Relaxed structures from a DFT study of these cases:
- Cu on In's site with added H near the interface of amorphous Al2O3 on bixbyite In2O3(001)
- Cu on In's site near the interface of amorphous Al2O3 on bixbyite In2O3(001)

They can include metastable forms and reference structures, such as a clean host or a free molecule. Learned potentials proposed many of the starting structures, and made any amorphous part.

A periodic cell (Al44CuHIn47O138, charge +1, net moment 2 μB), relaxed in r2SCAN:
231
Lattice="10.1571 0 0 0 10.1571 0 0 0 26.5713" pbc="T T T"
O 6.487 4.029 0.132
O 1.967 4.536 0.272
O 3.881 9.484 0.348
In 2.682 7.779 0.941
In 7.879 2.701 1.115
In 0.085 4.975 1.071
In 7.601 7.763 1.133
In 0.217 9.838 1.059
In 5.295 0.582 1.244
In 2.709 2.797 1.225
In 5.349 5.439 1.251
O 9.319 1.245 2.103
O 1.193 6.445 2.148
O 6.314 9.105 2.137
O 4.203 4.044 2.235
O 4.008 6.801 2.333
O 1.72 9.176 2.417
O 3.666 1.348 2.548
O 8.746 4.142 2.49
O 6.796 6.345 2.531
O 9.073 8.659 2.478
O 6.51 1.746 2.632
O 1.379 3.636 2.681
In 7.831 0.126 3.321
In 2.657 5.252 3.304
In 9.983 2.682 3.673
In 0.482 7.771 3.653
In 5.525 7.765 3.661
In 4.919 2.684 3.758
In 2.666 0.163 3.984
In 7.797 5.23 4.061
O 1.353 1.718 4.84
O 6.443 3.685 4.836
O 9.115 6.814 4.849
O 4.013 8.731 4.756
O 8.75 1.274 4.881
O 3.656 4.146 4.916
O 1.736 6.358 4.884
O 6.8 9.194 4.864
O 1.257 9.119 5.22
O 4.103 1.343 5.286
O 9.214 4.038 5.276
O 6.328 6.442 5.255
In 0.164 0.516 6.22
In 2.692 2.713 6.228
In 7.779 2.69 6.219
In 5.215 4.901 6.237
In 0.175 5.584 6.226
In 2.691 7.779 6.201
In 7.753 7.78 6.219
In 5.234 9.968 6.199
O 6.346 1.355 7.189
O 1.276 4.056 7.237
O 4.106 6.439 7.21
O 9.183 9.143 7.17
O 3.657 9.201 7.545
O 1.718 1.29 7.594
O 6.804 4.11 7.56
O 1.355 6.83 7.643
O 6.426 8.75 7.638
O 9.113 1.758 7.683
O 4.022 3.671 7.698
O 8.758 6.366 7.653
In 7.758 0.173 8.413
In 2.677 5.253 8.457
In 4.894 7.784 8.745
In 9.985 7.838 8.708
In 0.51 2.717 8.784
In 5.572 2.688 8.767
In 2.688 0.155 9.093
In 7.767 5.195 9.086
O 6.496 6.797 9.835
O 4.016 1.725 9.917
O 1.337 8.75 9.899
O 8.726 9.177 9.936
O 6.81 1.287 9.959
O 9.183 3.736 9.969
O 1.666 4.172 10.038
O 3.682 6.378 9.964
O 6.388 4.051 10.309
O 4.109 9.143 10.311
O 1.247 1.347 10.357
O 9.41 6.478 10.481
H 10.09 6.765 11.138
In 5.185 0.546 11.335
In 2.676 2.669 11.32
In 7.794 2.717 11.311
Cu 0.177 4.673 11.35
In 5.255 5.586 11.289
In 2.706 7.81 11.286
In 7.674 7.839 11.304
In 0.123 9.985 11.329
O 4.114 4.024 12.149
O 1.131 6.332 12.255
O 6.254 9.146 12.252
O 9.16 1.357 12.385
O 6.408 1.83 12.645
O 8.812 4.171 12.596
O 6.783 6.373 12.598
O 9.097 8.74 12.644
O 1.276 3.63 12.662
O 3.997 6.852 12.686
O 1.68 9.115 12.669
O 3.59 1.296 12.832
In 2.679 5.257 13.331
In 7.655 0.128 13.458
In 0.406 7.675 13.831
In 4.891 2.725 13.876
In 9.955 2.721 13.933
In 5.48 7.734 13.959
In 7.862 5.313 14.134
In 2.539 0.047 14.289
O 3.708 4.205 14.769
O 8.891 6.979 14.873
O 6.963 8.944 14.888
O 4.136 9.026 15.006
O 1.044 1.414 15.062
O 6.691 3.567 15.073
O 8.66 1.13 15.2
O 5.786 1.221 15.193
O 6.064 6.118 15.231
O 2.06 6.307 15.182
O 9.307 4.165 15.324
O 1.081 8.912 15.438
Al 7.225 1.999 15.789
Al 7.992 8.073 15.963
Al 4.759 0.125 16.095
Al 10.122 0.173 16.098
O 3.323 1.16 16.238
Al 6.036 4.739 16.273
Al 3.021 4.916 16.257
O 1.56 3.871 16.399
Al 1.902 2.095 16.722
Al 0.017 4.774 16.723
Al 1.652 7.307 16.657
O 9.121 9.067 16.931
O 4.606 4.086 17.079
O 0.093 6.506 17.188
O 7.466 4.867 17.392
O 7.048 7.582 17.352
O 0.621 1.081 17.524
O 7.277 2.062 17.547
O 2.836 6.127 17.587
O 5.565 9.886 17.581
O 1.454 8.504 18.013
O 9.751 3.93 18.314
O 2.443 2.785 18.444
Al 7.992 3.453 18.427
Al 7.592 6.312 18.41
Al 9.86 8.14 18.372
Al 4.165 3.204 18.544
Al 5.847 8.285 18.58
Al 6.497 0.808 18.715
O 4.129 7.98 18.956
Al 0.754 0.708 19.27
Al 1.089 3.591 19.347
Al 2.595 8.718 19.343
O 5 1.813 19.363
Al 3.338 6.216 19.372
O 6.21 6.598 19.404
O 8.902 6.952 19.451
O 4.281 4.573 19.634
O 6.812 9.404 19.597
O 9.737 9.54 19.608
O 6.921 3.919 19.718
O 2.457 0.272 19.75
O 7.712 1.456 20.017
O 0.303 2.196 20.165
O 1.878 4.888 20.233
O 2.095 7.326 20.284
Al 5.939 5.326 20.601
Al 8.232 9.84 20.658
Al 3.934 1.02 20.766
Al 6.493 2.575 20.913
O 4.285 6.266 21.207
Al 8.569 6.788 21.259
Al 3.692 4.251 21.41
O 3.102 2.486 21.499
Al 9.276 2.278 21.569
Al 1.663 6.174 21.632
O 5.543 1.23 21.724
O 7.309 5.683 21.739
O 5.447 3.951 21.782
O 7.902 8.378 21.798
O 3.743 9.503 21.765
O 9.172 0.546 22.012
O 10.056 6.122 22.002
O 7.766 2.957 22.097
Al 3.997 7.725 22.191
O 0.159 3.397 22.506
O 2.497 4.686 22.682
Al 1.839 2.868 22.816
O 1.498 0.983 22.942
O 2.403 7.362 22.854
Al 6.946 4.244 23.083
Al 2.941 0.004 23.197
Al 6.95 8.301 23.343
Al 0.009 0.088 23.395
Al 9.967 4.962 23.404
Al 5.74 1.196 23.472
O 5.226 7.744 23.487
O 0.118 8.584 23.954
O 6.909 10.03 23.979
O 4.117 0.933 24.117
O 6.176 2.738 24.162
O 8.442 4.677 24.17
O 6.131 5.396 24.173
O 7.957 7.385 24.439
Al 1.764 7.716 24.532
O 1.67 3.165 24.601
O 0.862 5.888 24.564
O 2.507 9.361 24.655
O 9.5 1.067 24.779
Al 4.841 6.372 24.887
Al 2.337 4.885 25.154
O 4.119 4.598 25.313
Al 7.501 5.803 25.259
Al 7.934 0.362 25.373
O 3.143 6.824 25.445
Al 9.46 7.782 25.392
Al 0.478 2.262 25.57
Al 5.281 3.282 25.572
Al 3.241 0.483 25.745
O 6.032 6.746 26.293
O 0.886 8.086 26.33
O 8.62 9.158 26.311
O 4.233 2.018 26.433
O 1.603 1.182 26.528
O 6.956 1.178 26.525
O 8.8 6.347 26.545
O 9.602 3.231 26.566

A periodic cell (Al44CuHIn47O138, charge +1, net moment 2 μB), relaxed in r2SCAN:
231
Lattice="10.1571 0 0 0 10.1571 0 0 0 26.5713" pbc="T T T"
O 6.699 4.109 0.062
O 2.119 4.524 0.157
O 3.904 9.337 0.318
In 0.187 4.932 1.007
In 2.637 7.71 0.971
In 0.22 9.783 1.072
In 7.959 2.698 1.171
In 2.757 2.755 1.183
In 5.311 5.395 1.173
In 7.63 7.703 1.181
In 5.268 0.486 1.294
O 9.329 1.212 2.082
O 1.218 6.396 2.117
O 6.336 9.061 2.142
O 4.266 3.961 2.188
O 4.007 6.737 2.308
O 1.73 9.12 2.41
O 3.673 1.288 2.543
O 8.824 4.139 2.481
O 6.771 6.274 2.501
O 9.099 8.623 2.473
O 6.536 1.703 2.591
O 1.413 3.608 2.598
In 7.854 0.093 3.345
In 2.695 5.202 3.309
In 10.031 2.668 3.687
In 0.505 7.72 3.666
In 5.535 7.703 3.677
In 4.954 2.641 3.756
In 2.684 0.115 3.999
In 7.815 5.198 4.051
O 4.025 8.682 4.747
O 1.382 1.68 4.816
O 6.476 3.644 4.818
O 9.126 6.782 4.808
O 8.786 1.248 4.863
O 3.702 4.11 4.873
O 1.755 6.325 4.86
O 6.814 9.153 4.85
O 6.355 6.405 5.237
O 1.274 9.082 5.208
O 4.136 1.299 5.261
O 9.232 4.006 5.254
In 0.182 0.463 6.238
In 2.733 2.681 6.204
In 7.799 2.663 6.221
In 0.179 5.56 6.232
In 2.696 7.744 6.226
In 7.789 7.758 6.227
In 5.255 9.935 6.215
In 5.255 4.872 6.251
O 1.32 4.025 7.147
O 6.374 1.331 7.185
O 4.125 6.412 7.199
O 9.214 9.093 7.197
O 3.663 9.185 7.539
O 1.77 1.246 7.554
O 4.059 3.637 7.649
O 6.838 4.1 7.574
O 8.756 6.342 7.583
O 1.356 6.789 7.643
O 6.429 8.718 7.623
O 9.152 1.716 7.66
In 7.772 0.114 8.425
In 2.705 5.225 8.458
In 0.656 2.698 8.749
In 5.579 2.687 8.791
In 9.982 7.705 8.825
In 4.873 7.785 8.765
H 8.515 2.834 8.937
In 2.703 0.153 9.118
In 7.75 5.291 9.13
O 8.932 3.43 9.593
O 6.83 1.29 9.946
O 4.019 1.747 9.945
O 1.713 4.101 9.933
O 6.433 6.848 9.861
O 1.34 8.754 9.882
O 8.739 9.144 9.948
O 3.656 6.391 9.97
O 6.366 4.078 10.323
O 4.101 9.157 10.32
O 1.267 1.348 10.354
O 9.221 6.283 10.428
In 5.179 0.547 11.343
In 2.628 2.757 11.34
In 5.247 5.629 11.305
In 2.681 7.836 11.308
In 7.761 7.76 11.326
In 0.122 10.002 11.309
In 7.756 2.742 11.352
Cu 0.109 5.071 11.629
O 4.116 4.07 12.184
O 6.291 9.148 12.229
O 1.266 6.512 12.336
O 9.174 1.391 12.371
O 6.387 1.821 12.649
O 8.746 4.141 12.598
O 6.791 6.377 12.633
O 1.283 3.804 12.72
O 4.038 6.915 12.694
O 9.101 8.786 12.662
O 1.683 9.24 12.66
O 3.572 1.378 12.852
In 7.676 0.149 13.426
In 2.72 5.33 13.386
In 4.894 2.793 13.85
In 0.417 7.767 13.817
In 9.986 2.788 13.898
In 5.496 7.795 13.945
In 7.887 5.342 14.154
In 2.527 0.128 14.28
O 3.866 4.365 14.832
O 8.923 7.016 14.896
O 6.957 9.01 14.888
O 4.13 9.116 15.011
O 1.047 1.491 15.099
O 6.716 3.624 15.057
O 8.661 1.165 15.194
O 5.767 1.323 15.202
O 2.093 6.349 15.25
O 6.12 6.216 15.279
O 9.356 4.211 15.355
O 1.089 8.974 15.448
Al 7.24 2.053 15.775
Al 7.974 8.107 15.937
Al 4.738 0.232 16.078
Al 10.107 0.231 16.098
Al 5.985 4.77 16.222
O 3.315 1.245 16.324
Al 3.072 5.019 16.295
O 1.624 3.956 16.46
Al 1.693 7.396 16.663
Al 1.877 2.162 16.759
Al 0.062 4.832 16.752
O 9.103 9.101 16.919
O 4.62 4.132 17.157
O 0.156 6.56 17.256
O 7.442 4.907 17.366
O 7.025 7.666 17.358
O 0.577 1.145 17.546
O 7.312 2.125 17.546
O 5.61 10.009 17.532
O 3.014 6.284 17.598
O 1.415 8.6 18
Al 9.816 8.146 18.331
Al 7.996 3.535 18.413
O 9.767 4.006 18.375
Al 7.433 6.333 18.38
O 2.392 2.836 18.535
Al 5.846 8.457 18.477
Al 4.118 3.246 18.584
Al 6.516 0.892 18.697
O 4.166 8.24 18.969
O 5.922 6.519 19.241
Al 0.706 0.733 19.277
Al 3.774 6.432 19.291
Al 2.552 8.775 19.305
O 4.99 1.86 19.385
O 8.74 6.967 19.434
Al 1.061 3.607 19.472
O 6.808 9.449 19.574
O 9.711 9.534 19.625
O 6.895 3.965 19.712
O 4.171 4.597 19.711
O 2.403 0.302 19.78
O 7.688 1.482 20.025
O 2.165 7.265 20.124
O 0.247 2.196 20.219
Al 5.865 5.301 20.604
Al 8.204 9.884 20.647
O 1.782 4.722 20.654
Al 3.905 1.022 20.758
Al 6.469 2.585 20.895
O 4.353 6.353 21.204
Al 8.457 6.817 21.233
Al 1.501 6.319 21.443
O 3.064 2.429 21.537
Al 3.586 4.227 21.486
Al 9.274 2.303 21.639
O 5.531 1.212 21.714
O 5.404 3.936 21.782
O 7.176 5.759 21.753
O 7.863 8.417 21.791
O 3.701 9.49 21.762
O 9.115 0.565 22.046
O 9.946 6.155 21.96
O 7.753 3.024 22.07
Al 3.953 7.739 22.182
O 0.179 3.385 22.624
O 2.316 7.299 22.743
Al 1.875 2.794 22.921
O 1.453 0.917 22.971
Al 6.824 4.225 23.079
O 2.803 4.456 23.083
Al 2.905 10.128 23.194
Al 6.966 8.329 23.339
Al 10.114 0.047 23.403
Al 5.701 1.162 23.449
Al 9.872 4.971 23.385
O 5.217 7.827 23.481
O 0.056 8.534 23.947
O 6.892 10.03 24.001
O 4.096 0.865 24.13
O 6.171 2.701 24.128
O 8.312 4.702 24.129
O 5.909 5.336 24.255
O 0.848 5.803 24.499
O 7.863 7.326 24.455
Al 1.712 7.593 24.481
O 2.526 9.224 24.612
O 1.734 2.979 24.696
O 9.479 1.023 24.805
Al 2.466 4.762 24.943
Al 4.908 6.668 24.866
O 3.179 6.654 25.258
Al 7.897 0.384 25.394
Al 7.423 5.69 25.367
Al 9.389 7.753 25.392
Al 0.5 2.152 25.602
O 4.289 4.365 25.599
Al 3.238 0.354 25.743
Al 5.533 2.998 25.732
O 6.021 6.795 26.306
O 0.878 7.991 26.286
O 8.569 9.158 26.324
O 6.873 1.351 26.424
O 1.613 1.046 26.548
O 4.273 1.863 26.473
O 8.793 6.315 26.538
O 9.667 3.199 26.56

A periodic cell (Al44CuHIn47O138, charge +1, net moment 2 μB), relaxed in r2SCAN:
231
Lattice="10.1571 0 0 0 10.1571 0 0 0 26.5713" pbc="T T T"
O 6.495 4.031 0.133
O 1.978 4.526 0.283
O 3.893 9.486 0.351
In 2.693 7.781 0.948
In 7.89 2.702 1.119
In 0.095 4.971 1.085
In 7.615 7.764 1.141
In 0.228 9.841 1.065
In 5.308 0.582 1.25
In 2.72 2.791 1.24
In 5.364 5.441 1.262
O 9.331 1.248 2.106
O 1.21 6.444 2.148
O 6.325 9.105 2.142
O 4.216 4.042 2.24
O 4.021 6.802 2.339
O 1.732 9.177 2.418
O 8.755 4.14 2.494
O 6.81 6.346 2.536
O 9.087 8.663 2.477
O 3.68 1.346 2.555
O 6.522 1.748 2.635
O 1.389 3.636 2.692
In 7.842 0.127 3.328
In 2.672 5.252 3.314
In 9.992 2.678 3.686
In 0.494 7.768 3.653
In 5.537 7.765 3.671
In 4.934 2.685 3.768
In 2.678 0.16 3.993
In 7.805 5.227 4.069
O 1.363 1.708 4.846
O 9.125 6.812 4.832
O 4.023 8.73 4.765
O 8.758 1.27 4.89
O 6.457 3.682 4.853
O 3.675 4.148 4.922
O 1.747 6.357 4.888
O 6.813 9.193 4.868
O 1.266 9.112 5.22
O 4.116 1.342 5.291
O 9.222 4.032 5.279
O 6.338 6.441 5.258
In 0.168 0.496 6.227
In 2.705 2.714 6.225
In 7.792 2.693 6.241
In 0.18 5.585 6.225
In 2.695 7.777 6.212
In 7.774 7.78 6.222
In 5.248 9.968 6.208
In 5.235 4.901 6.257
O 6.357 1.354 7.204
O 1.285 4.05 7.226
O 4.111 6.437 7.216
O 9.205 9.123 7.202
O 1.733 1.285 7.588
O 6.825 4.119 7.591
O 8.756 6.359 7.612
O 6.435 8.746 7.639
O 3.664 9.202 7.551
O 9.122 1.736 7.686
O 4.029 3.672 7.706
O 1.359 6.821 7.652
In 7.771 0.15 8.425
In 2.676 5.253 8.459
In 4.897 7.784 8.744
In 0.527 2.698 8.763
In 5.585 2.695 8.778
In 9.979 7.768 8.764
In 2.695 0.166 9.094
In 7.796 5.232 9.129
O 4.018 1.742 9.939
O 9.16 3.65 9.942
O 6.459 6.806 9.855
O 1.342 8.757 9.9
O 6.811 1.268 9.967
O 1.635 4.172 10.024
O 3.66 6.391 9.976
O 8.73 9.139 9.957
O 6.382 4.052 10.328
O 4.123 9.164 10.306
O 1.252 1.35 10.363
O 9.319 6.329 10.444
In 5.192 0.543 11.343
In 2.658 2.687 11.33
In 7.769 2.699 11.317
Cu 0.08 4.64 11.259
In 5.231 5.587 11.285
In 7.716 7.773 11.321
In 2.733 7.872 11.29
In 0.123 9.981 11.328
H 0.324 6.662 11.461
O 1.05 6.483 12.149
O 4.093 4.038 12.178
O 6.261 9.121 12.249
O 9.162 1.359 12.39
O 8.781 4.167 12.579
O 6.744 6.364 12.619
O 6.4 1.814 12.662
O 1.268 3.707 12.661
O 3.942 6.846 12.705
O 9.096 8.745 12.662
O 1.68 9.156 12.678
O 3.581 1.323 12.849
In 2.648 5.26 13.359
In 7.657 0.11 13.451
In 4.887 2.741 13.877
In 9.957 2.744 13.909
In 0.396 7.727 13.882
In 5.464 7.735 13.959
In 7.856 5.323 14.132
In 2.527 0.079 14.3
O 3.744 4.273 14.8
O 8.852 7.003 14.877
O 6.925 8.97 14.908
O 1.857 6.419 15.019
O 4.114 9.025 15.01
O 1.028 1.46 15.074
O 6.693 3.572 15.072
O 8.645 1.128 15.202
O 5.754 1.245 15.212
O 9.31 4.181 15.307
O 6.056 6.129 15.25
O 1.063 8.988 15.46
Al 7.212 1.996 15.787
Al 7.963 8.091 15.969
Al 4.749 0.119 16.098
Al 10.091 0.2 16.107
O 3.307 1.157 16.244
Al 6.048 4.741 16.274
Al 3.095 4.803 16.345
O 1.57 3.882 16.387
Al 1.635 7.316 16.609
Al 1.881 2.088 16.716
Al 0.019 4.786 16.705
O 9.104 9.074 16.94
O 4.64 4.039 17.109
O 0.094 6.511 17.183
O 7.47 4.87 17.395
O 7.038 7.582 17.36
O 0.606 1.09 17.537
O 7.277 2.057 17.548
O 2.851 6.136 17.5
O 5.555 9.883 17.588
O 1.462 8.49 17.999
O 9.753 3.925 18.291
O 2.446 2.795 18.43
Al 7.994 3.451 18.421
Al 7.598 6.316 18.412
Al 9.865 8.139 18.365
Al 4.175 3.171 18.578
Al 5.844 8.278 18.583
Al 6.505 0.798 18.715
O 4.124 7.952 18.936
Al 0.756 0.707 19.278
Al 1.082 3.595 19.331
Al 2.602 8.717 19.326
O 5.007 1.792 19.378
Al 3.31 6.203 19.354
O 6.219 6.595 19.412
O 8.91 6.952 19.45
O 4.273 4.569 19.632
O 6.814 9.396 19.6
O 9.746 9.535 19.61
O 2.465 0.269 19.745
O 6.922 3.909 19.716
O 7.718 1.446 20.019
O 0.31 2.202 20.164
O 1.86 4.926 20.168
O 2.104 7.338 20.282
Al 5.952 5.326 20.606
Al 8.238 9.833 20.66
Al 3.945 1.008 20.78
Al 6.506 2.567 20.919
O 4.293 6.256 21.213
Al 8.579 6.787 21.26
Al 3.72 4.254 21.418
O 3.115 2.489 21.492
Al 9.286 2.274 21.571
Al 1.668 6.177 21.621
O 5.554 1.227 21.735
O 7.323 5.677 21.739
O 5.463 3.947 21.783
O 7.909 8.375 21.8
O 3.753 9.501 21.767
O 9.185 0.542 22.011
O 10.065 6.122 22.002
O 7.777 2.953 22.099
Al 4.005 7.718 22.192
O 0.165 3.395 22.504
O 2.484 4.688 22.636
Al 1.847 2.869 22.807
O 1.512 0.983 22.94
O 2.411 7.361 22.853
Al 6.963 4.242 23.089
Al 2.952 0 23.203
Al 6.96 8.301 23.348
Al 0.022 0.087 23.398
Al 9.982 4.962 23.406
Al 5.752 1.194 23.481
O 5.236 7.743 23.488
O 0.129 8.584 23.956
O 6.922 10.03 23.984
O 4.127 0.932 24.121
O 6.187 2.739 24.165
O 8.457 4.677 24.172
O 6.146 5.397 24.174
O 7.969 7.385 24.443
Al 1.774 7.713 24.536
O 1.68 3.175 24.593
O 0.879 5.886 24.565
O 2.517 9.359 24.66
O 9.513 1.071 24.779
Al 4.852 6.369 24.89
Al 2.345 4.889 25.174
O 4.124 4.595 25.294
Al 7.513 5.803 25.264
Al 7.948 0.365 25.378
Al 9.47 7.785 25.398
O 3.153 6.82 25.451
Al 0.492 2.268 25.57
Al 5.288 3.283 25.575
Al 3.251 0.484 25.75
O 6.04 6.743 26.295
O 0.898 8.085 26.331
O 8.632 9.161 26.314
O 4.243 2.02 26.436
O 1.615 1.186 26.527
O 6.967 1.181 26.526
O 8.811 6.349 26.549
O 9.613 3.234 26.567

A periodic cell (Al44CuHIn47O138, charge +1, net moment 2 μB), relaxed in r2SCAN:
231
Lattice="10.1571 0 0 0 10.1571 0 0 0 26.5713" pbc="T T T"
O 6.496 4.035 0.127
O 1.974 4.527 0.281
O 3.889 9.485 0.351
In 2.688 7.78 0.946
In 7.886 2.703 1.118
In 0.091 4.972 1.081
In 7.608 7.765 1.138
In 0.221 9.841 1.062
In 5.301 0.584 1.249
In 2.716 2.793 1.237
In 5.356 5.441 1.256
O 9.326 1.25 2.105
O 1.206 6.446 2.144
O 6.319 9.107 2.14
O 4.212 4.044 2.239
O 4.015 6.802 2.337
O 1.727 9.18 2.415
O 8.75 4.142 2.49
O 6.802 6.348 2.529
O 9.081 8.668 2.471
O 3.674 1.348 2.553
O 6.516 1.752 2.634
O 1.384 3.638 2.691
In 7.837 0.131 3.325
In 2.665 5.254 3.311
In 0.49 7.774 3.646
In 9.986 2.681 3.684
In 5.528 7.769 3.666
In 4.927 2.688 3.767
In 2.669 0.166 3.99
In 7.8 5.233 4.061
O 1.355 1.714 4.848
O 6.45 3.689 4.848
O 9.118 6.819 4.812
O 4.015 8.737 4.76
O 8.752 1.274 4.89
O 3.666 4.152 4.921
O 1.742 6.364 4.884
O 6.804 9.201 4.863
O 6.331 6.448 5.247
O 1.257 9.121 5.216
O 4.105 1.347 5.289
O 9.216 4.038 5.274
In 0.163 0.505 6.233
In 2.694 2.717 6.227
In 7.784 2.701 6.235
In 5.229 4.912 6.247
In 0.172 5.596 6.215
In 2.685 7.789 6.207
In 7.769 7.788 6.208
In 5.238 9.973 6.202
O 6.343 1.365 7.194
O 1.274 4.059 7.228
O 4.109 6.452 7.203
O 9.198 9.128 7.198
O 3.655 9.213 7.548
O 1.719 1.3 7.6
O 6.812 4.124 7.59
O 8.746 6.368 7.571
O 1.35 6.832 7.646
O 6.424 8.75 7.632
O 9.111 1.752 7.686
O 4.022 3.68 7.7
In 7.762 0.155 8.398
In 2.676 5.268 8.432
In 4.883 7.8 8.749
In 0.508 2.724 8.773
In 5.569 2.703 8.775
In 9.963 7.766 8.774
In 2.681 0.162 9.098
In 7.803 5.245 9.102
O 6.789 1.258 9.945
O 4.004 1.745 9.937
O 6.44 6.822 9.86
O 1.324 8.768 9.89
O 9.203 3.697 9.978
O 1.655 4.219 10.028
O 3.658 6.382 9.954
O 8.726 9.194 9.956
O 6.41 4.059 10.335
O 4.081 9.145 10.324
O 1.238 1.363 10.362
O 9.244 6.36 10.371
In 7.803 2.656 11.236
Cu 0.18 4.879 11.229
In 5.168 0.529 11.334
In 2.633 2.689 11.333
In 5.227 5.596 11.271
In 2.66 7.787 11.273
In 7.73 7.807 11.294
In 0.123 9.995 11.319
H 8.062 5.106 12.009
O 4.092 4.026 12.142
O 1.174 6.356 12.247
O 6.268 9.129 12.249
O 9.171 1.444 12.416
O 8.662 4.462 12.442
O 6.42 1.834 12.626
O 1.19 3.674 12.641
O 6.815 6.329 12.609
O 4.008 6.853 12.68
O 9.085 8.804 12.664
O 1.672 9.137 12.663
O 3.583 1.3 12.842
In 2.663 5.252 13.329
In 7.639 0.139 13.46
In 0.392 7.679 13.776
In 4.893 2.726 13.853
In 5.484 7.735 13.939
In 10.06 2.659 13.972
In 2.563 0.01 14.284
In 7.827 5.348 14.287
O 3.722 4.199 14.764
O 8.896 7.013 14.886
O 6.955 8.946 14.898
O 4.151 9.014 15.009
O 1.086 1.357 15.092
O 6.699 3.567 15.095
O 8.686 1.129 15.21
O 5.802 1.215 15.172
O 9.351 4.165 15.245
O 2.058 6.263 15.195
O 6.022 6.115 15.266
O 1.084 8.865 15.436
Al 7.236 1.986 15.789
Al 7.997 8.103 15.979
Al 4.785 0.114 16.091
Al 10.152 0.139 16.116
Al 3.01 4.897 16.248
O 3.356 1.144 16.267
Al 5.999 4.72 16.299
O 1.561 3.824 16.381
Al 1.635 7.283 16.646
Al 0.032 4.746 16.701
Al 1.931 2.061 16.753
O 9.13 9.068 16.954
O 4.585 4.056 17.092
O 0.079 6.473 17.179
O 7.468 4.851 17.378
O 7.066 7.572 17.356
O 0.638 1.054 17.54
O 7.275 2.047 17.546
O 2.82 6.096 17.591
O 5.591 9.868 17.574
O 1.45 8.474 18.015
O 9.749 3.9 18.285
Al 7.99 3.433 18.426
Al 7.608 6.296 18.407
Al 9.862 8.13 18.392
O 2.437 2.771 18.457
Al 4.158 3.181 18.562
Al 5.854 8.266 18.581
Al 6.5 0.791 18.72
O 4.132 7.961 18.941
Al 0.758 0.698 19.29
Al 1.081 3.586 19.344
Al 2.603 8.703 19.336
O 4.999 1.791 19.365
Al 3.316 6.19 19.372
O 6.218 6.577 19.392
O 8.91 6.938 19.458
O 4.275 4.555 19.644
O 6.811 9.387 19.606
O 9.741 9.529 19.623
O 6.922 3.909 19.713
O 2.461 0.256 19.754
O 7.711 1.444 20.014
O 0.3 2.193 20.17
O 1.859 4.898 20.21
O 2.107 7.324 20.295
Al 5.944 5.321 20.604
Al 8.231 9.831 20.668
Al 3.943 1.004 20.776
Al 6.503 2.566 20.917
O 4.298 6.257 21.21
Al 8.576 6.781 21.269
Al 3.713 4.238 21.422
O 3.112 2.476 21.502
Al 9.288 2.272 21.584
Al 1.667 6.166 21.636
O 5.553 1.223 21.729
O 7.315 5.674 21.737
O 5.461 3.941 21.785
O 7.905 8.37 21.804
O 3.752 9.497 21.77
O 9.175 0.541 22.018
O 10.061 6.115 22.01
O 7.776 2.953 22.096
Al 4.002 7.715 22.192
O 0.167 3.392 22.514
O 2.498 4.679 22.662
Al 1.848 2.862 22.819
O 1.504 0.977 22.941
O 2.41 7.353 22.86
Al 6.955 4.239 23.088
Al 2.947 10.154 23.202
Al 0.016 0.081 23.402
Al 9.974 4.957 23.414
Al 6.954 8.297 23.351
Al 5.745 1.19 23.478
O 5.23 7.741 23.49
O 0.124 8.577 23.955
O 6.915 10.027 23.984
O 4.121 0.93 24.119
O 6.183 2.735 24.163
O 8.447 4.671 24.174
O 6.138 5.394 24.172
O 7.963 7.378 24.442
Al 1.77 7.711 24.54
O 1.681 3.163 24.602
O 0.874 5.879 24.568
O 2.511 9.357 24.66
O 9.508 1.066 24.781
Al 4.846 6.368 24.89
Al 2.343 4.883 25.17
O 4.124 4.594 25.305
Al 7.504 5.796 25.268
Al 7.941 0.364 25.377
Al 9.463 7.78 25.398
O 3.149 6.819 25.453
Al 0.487 2.263 25.573
Al 5.287 3.28 25.575
Al 3.246 0.483 25.75
O 6.035 6.743 26.292
O 0.891 8.083 26.33
O 8.625 9.158 26.31
O 4.239 2.018 26.435
O 1.609 1.181 26.53
O 6.961 1.182 26.525
O 8.805 6.346 26.549
O 9.609 3.233 26.565
